Relaxed structures from a DFT study of Co on Al's site in YAl3N4 (Cm)

They can include metastable forms and reference structures, such as a clean host or a free molecule. Learned potentials proposed many of the starting structures, and made any amorphous part.

A periodic cell (Al26CoN36Y9, charge +1, net moment 5 μB), relaxed in DD-RSH-CAM:
72
Lattice="0 -9.8123 0 9.1326 0 5.0285 -8.6343 -4.9061 5.0669" pbc="T T T"
Y 0 -9.814 0.024
N 0.124 -4.909 1.33
N 0.137 -8.166 1.363
N 0.137 -1.65 1.36
Al 1.87 -8.159 2.077
Al 1.831 -4.906 2.081
Al 1.869 -1.653 2.076
Al -1.388 -8.065 2.376
Al -1.387 -1.75 2.375
Al -1.347 -4.908 2.451
N -1.124 -9.813 3.237
N 4.713 -8.165 3.411
N 4.715 -4.907 3.439
N 4.713 -1.649 3.411
N -1.234 -6.539 3.459
N -1.234 -3.276 3.458
N -4.531 -9.811 3.991
N 1.31 -8.132 3.957
N -4.635 -6.532 3.975
N 1.27 -4.905 3.953
N -4.635 -3.278 3.975
N 1.309 -1.677 3.956
Al 6.324 -8.172 4.429
Al 6.323 -1.639 4.429
Al -5.488 -11.436 4.481
Co 0.546 -9.81 4.454
Al -5.488 -8.188 4.481
Al 0.383 -6.52 4.484
Al -5.533 -4.905 4.479
Al 6.325 -4.906 4.459
Al 0.383 -3.29 4.484
Y -2.536 -9.814 5.002
Y 3.249 -8.163 5.049
Y 3.205 -4.907 5.028
Y 3.248 -1.651 5.048
Y -2.726 -13.087 5.073
Y -2.727 -6.539 5.074
N -2.567 -11.403 6.367
N 3.363 -9.813 6.38
N -2.568 -8.224 6.368
N 3.346 -6.528 6.381
N -2.564 -4.907 6.406
N 3.346 -3.286 6.381
N -5.824 -11.44 6.524
N -5.824 -8.184 6.524
N 6.005 -8.156 6.493
N 0.095 -6.545 6.52
N -5.837 -4.906 6.538
N 6.022 -4.906 6.509
N 0.096 -3.267 6.521
N 6.005 -1.655 6.493
N 0.095 -9.812 6.575
Al 5.06 -9.812 7.128
Al 5.039 -6.517 7.135
Al -0.86 -4.906 7.148
Al 5.039 -3.294 7.135
Al -0.865 -11.444 7.151
Al -0.866 -8.181 7.151
Al -4.039 -11.424 7.495
Al 1.885 -9.814 7.497
Al -4.04 -8.203 7.495
Al 1.886 -6.544 7.506
Al -4.042 -4.907 7.513
Al 1.886 -3.271 7.506
N 2.033 -11.439 8.488
N 2.033 -8.188 8.488
N 1.978 -4.907 8.503
N -1.411 -11.449 9.016
N -1.412 -8.173 9.017
N -1.415 -4.905 9.021
Y 0.53 -11.447 10.075
Y 0.531 -8.183 10.075

A periodic cell (Al26CoN36Y9, charge -2, net moment 2 μB), relaxed in DD-RSH-CAM:
72
Lattice="0 -9.8123 0 9.1326 0 5.0285 -8.6343 -4.9061 5.0669" pbc="T T T"
Y 0.017 -0.002 0.013
N 0.154 -8.131 1.29
N 0.135 -4.908 1.323
N 0.155 -1.685 1.289
Al 1.867 -8.094 2.05
Al 1.867 -1.719 2.048
Al 1.845 -4.907 2.068
Al -1.334 -8.164 2.407
Al -1.356 -4.908 2.435
Al -1.333 -1.652 2.407
N -1.275 -9.814 3.274
N 4.68 -8.182 3.445
N -1.251 -6.532 3.428
N -1.252 -3.284 3.429
N 4.68 -1.633 3.445
N 4.686 -4.908 3.452
N 1.365 -7.922 3.83
N 1.361 -1.885 3.829
N 1.257 -4.903 3.934
N -4.524 -9.812 4.043
N 7.198 -9.811 3.986
N 7.14 -6.564 4.009
N -4.598 -6.532 3.977
N -4.599 -3.28 3.977
N 7.14 -3.246 4.009
Co 0.655 -9.807 4.199
Al 0.391 -6.504 4.406
Al 0.39 -3.304 4.406
Al -5.462 -11.437 4.506
Al -5.462 -8.188 4.506
Al 6.276 -8.184 4.496
Al -5.51 -4.906 4.486
Al 6.279 -4.905 4.493
Al 6.276 -1.627 4.496
Y 3.145 -11.386 5.042
Y -2.541 -9.813 5.042
Y 3.147 -8.241 5.044
Y 3.164 -4.907 5.036
Y -2.692 -13.083 5.079
Y -2.69 -6.544 5.079
N -2.557 -11.442 6.414
N -2.558 -8.184 6.415
N 3.337 -6.543 6.377
N -2.58 -4.907 6.423
N 3.336 -3.27 6.375
N -5.78 -11.423 6.499
N 3.417 -9.815 6.497
N -5.781 -8.203 6.499
N 6.018 -8.157 6.498
N -5.832 -4.906 6.492
N 6 -4.906 6.507
N 6.016 -1.655 6.498
N 0.089 -6.542 6.571
N 0.089 -3.269 6.572
N 0.081 -9.812 6.962
Al 5.036 -6.55 7.12
Al 5.035 -3.262 7.119
Al -0.882 -11.43 7.228
Al 5.109 -9.812 7.179
Al -0.883 -8.194 7.228
Al -0.875 -4.906 7.182
Al -4.036 -11.444 7.528
Al -4.037 -8.185 7.528
Al 1.9 -6.547 7.52
Al -4.086 -4.908 7.523
Al 1.9 -3.267 7.519
Al 1.905 -9.815 7.56
N 2.075 -11.473 8.541
N 2.074 -8.155 8.54
N 2.011 -4.907 8.502
Y 0.49 -11.426 10.038
Y 0.49 -8.203 10.038
